Relaxed point defects in BaO (P63/mmc)

Each is one defect in a periodic cell, named by the atoms that it adds and removes. Nearby atoms may have rearranged, and its site needn't be the most stable one. Unless it was free, the lattice is the bulk crystal's, which may come from another functional.

One interstitial Br atom (Ba24BrO24, charge -1), loosely relaxed in r2SCAN:
49
Lattice="7.5737 0 -6.6163 -3.7868 6.559 -6.6163 3.7868 6.559 6.6163" pbc="T T T"
O 3.693 6.415 -9.835
Ba 3.79 4.313 -8.232
Ba 5.582 7.597 -8.203
Ba 1.8 7.567 -8.112
O 1.966 3.275 -6.562
O 1.967 9.761 -6.555
O 5.633 9.793 -6.626
O 7.514 12.947 -6.633
O 5.644 3.175 -6.541
O 0.114 6.332 -6.524
O 3.693 6.483 -6.544
O 7.205 6.716 -6.476
Ba 3.778 2.072 -4.961
Ba -1.921 5.455 -5.009
Ba 5.657 5.394 -4.947
Ba 3.846 8.688 -4.921
Ba 7.544 8.729 -4.915
Ba 5.674 11.903 -4.949
Ba 1.927 5.33 -4.824
Ba 7.354 1.939 -4.705
Ba 0.276 8.553 -4.599
O 1.914 2.973 -3.288
O 5.687 3.139 -3.284
O -0.102 6.481 -3.251
O 7.597 6.457 -3.275
O 3.867 6.603 -3.302
O -1.895 9.741 -3.348
O 9.38 9.735 -3.319
O 5.691 9.794 -3.274
O 1.972 9.893 -3.253
O 3.872 12.952 -3.33
Ba 1.884 0.657 -1.991
Ba 7.601 4.308 -1.669
Ba -0.156 4.379 -1.686
Ba 3.955 4.435 -1.711
Ba 5.778 7.645 -1.644
Ba 9.491 7.596 -1.619
Ba -0.043 10.813 -1.616
Ba 3.836 10.811 -1.588
Ba 1.946 7.6 -1.497
O 1.891 5.31 -0.912
O 7.634 6.459 -0.002
Br 1.971 2.724 0.066
O 4.127 6.78 0.096
O 1.866 9.866 0.059
Ba 5.712 5.367 1.567
Ba 1.861 5.502 1.638
Ba 3.782 8.744 1.686
O 3.684 6.428 3.27

One interstitial Br atom (Ba24BrO24, atomic moments summing to 0.9 μB), loosely relaxed in r2SCAN:
49
Lattice="7.5737 0 -6.6163 -3.7868 6.559 -6.6163 3.7868 6.559 6.6163" pbc="T T T"
O 5.634 9.687 -9.918
O 3.737 6.434 -9.83
Ba 3.755 4.313 -8.241
Ba 5.633 7.567 -8.232
Ba 1.825 7.58 -8.11
O 1.926 3.249 -6.564
O 5.619 3.193 -6.561
O 0.121 6.375 -6.56
O 3.76 6.496 -6.554
O 7.47 6.603 -6.588
O 5.645 9.73 -6.614
O 1.921 9.779 -6.577
O 7.51 12.941 -6.614
Ba 3.749 2.095 -4.976
Ba 5.692 5.386 -4.963
Ba -1.913 5.467 -5.029
Ba 1.936 5.341 -4.882
Ba 3.837 8.684 -4.929
Ba 7.567 8.695 -4.912
Ba 5.686 11.884 -4.935
Ba 7.303 1.961 -4.669
Ba 0.245 8.563 -4.644
O 9.33 9.743 -3.351
O 5.605 3.263 -3.272
O -0.039 6.467 -3.278
O 7.602 6.458 -3.293
O 3.866 6.552 -3.309
O 5.689 9.757 -3.287
O 1.954 9.89 -3.259
O 3.907 13.005 -3.338
O 1.878 3.049 -3.245
Ba 1.913 0.679 -1.958
Ba -0.19 4.309 -1.784
Ba 3.848 4.427 -1.707
Ba 5.784 7.62 -1.65
Ba 7.582 4.307 -1.618
Ba 9.504 7.592 -1.58
Ba -0.042 10.814 -1.589
Ba 3.852 10.833 -1.616
Ba 2.013 7.665 -1.539
O 1.735 5.398 -0.718
O 7.662 6.462 0.001
O 1.879 9.86 0.034
Br 1.885 2.744 0.097
O 4.111 6.731 0.068
Ba 5.722 5.368 1.566
Ba 3.775 8.722 1.659
Ba 1.897 5.448 1.804
O 3.735 6.441 3.299

One interstitial Br atom (Ba48BrO48, charge +1), relaxed in r2SCAN:
97
Lattice="11.3605 6.559 0 0 13.118 0 0 0 13.2326" pbc="T T T"
O 0.042 0.032 0
Br 1.104 1.883 0.006
O 2.08 3.584 0.011
O 7.607 6.549 0.023
O 0.022 6.575 0.026
O 3.801 6.56 0.007
O 5.666 9.788 0.008
O 7.596 13.134 0.008
O 9.492 16.418 0.007
O 9.382 9.874 0.134
Ba 5.666 5.467 1.64
Ba 5.688 12.016 1.632
Ba 1.926 12.055 1.607
Ba 3.83 15.291 1.645
Ba 7.57 15.315 1.644
Ba 1.865 5.524 1.745
Ba 3.755 8.739 1.652
Ba 7.48 8.75 1.675
Ba 9.435 12.07 1.688
Ba 11.355 15.319 1.66
Ba 9.444 18.568 1.685
Ba 10.942 8.759 2.367
O 1.764 3.253 3.311
O 5.631 3.283 3.296
O 3.782 6.56 3.326
O 7.619 6.556 3.336
O 5.605 9.829 3.309
O 1.871 9.857 3.294
O 3.792 13.126 3.259
O 7.522 13.166 3.309
O 9.425 16.392 3.305
O 11.357 13.13 3.364
O 11.315 19.589 3.376
O 9.201 10.033 3.499
Ba 3.746 4.369 4.937
Ba 3.773 10.903 4.896
Ba 5.687 14.213 4.923
Ba 11.322 17.453 4.932
Ba 5.657 7.628 4.965
Ba 1.894 7.655 4.986
Ba 7.465 10.968 5.028
Ba 1.904 14.174 4.971
Ba 9.451 14.211 4.968
Ba 7.552 17.463 4.96
Ba 11.317 11 5.113
Ba 9.359 7.604 5.175
O 1.882 3.234 6.625
O 5.656 3.293 6.583
O 3.77 6.504 6.625
O 7.576 6.521 6.649
O 5.623 9.721 6.624
O 1.88 9.807 6.598
O 0.002 13.101 6.621
O 3.803 13.087 6.551
O 7.618 13.164 6.624
O 9.463 16.37 6.624
O 0.041 6.537 6.663
O 9.453 9.824 6.696
Ba 1.925 11.896 8.068
Ba 3.888 15.286 8.132
Ba 5.787 11.938 8.218
Ba 1.929 5.417 8.308
Ba 5.703 5.455 8.263
Ba 0.007 8.701 8.287
Ba 3.797 8.7 8.284
Ba 7.576 8.707 8.346
Ba 11.344 8.725 8.272
Ba 9.486 12.019 8.326
Ba 7.6 15.278 8.279
Ba 9.474 18.519 8.314
O 4.107 12.963 9.75
O 1.954 3.146 9.94
O 3.811 6.54 9.922
O 5.733 9.759 9.94
O 1.889 9.862 9.908
O 7.662 13.085 9.94
O 9.499 16.343 9.943
O 5.709 16.385 9.882
O 11.332 19.577 9.863
O 0.049 6.506 9.951
O 7.624 6.539 9.954
O 9.49 9.832 9.99
Ba 2.133 13.843 10.875
Ba 3.873 4.363 11.507
Ba 1.92 7.629 11.606
Ba 5.713 7.609 11.596
Ba 9.502 7.682 11.639
Ba 3.859 10.841 11.571
Ba 0.02 10.888 11.559
Ba 7.585 10.923 11.616
Ba 11.347 10.949 11.601
Ba 5.753 14.192 11.56
Ba 9.499 14.198 11.603
Ba 7.609 17.48 11.586
O 3.886 13.047 13.116
O 5.704 3.292 13.222
O 1.888 9.847 13.224
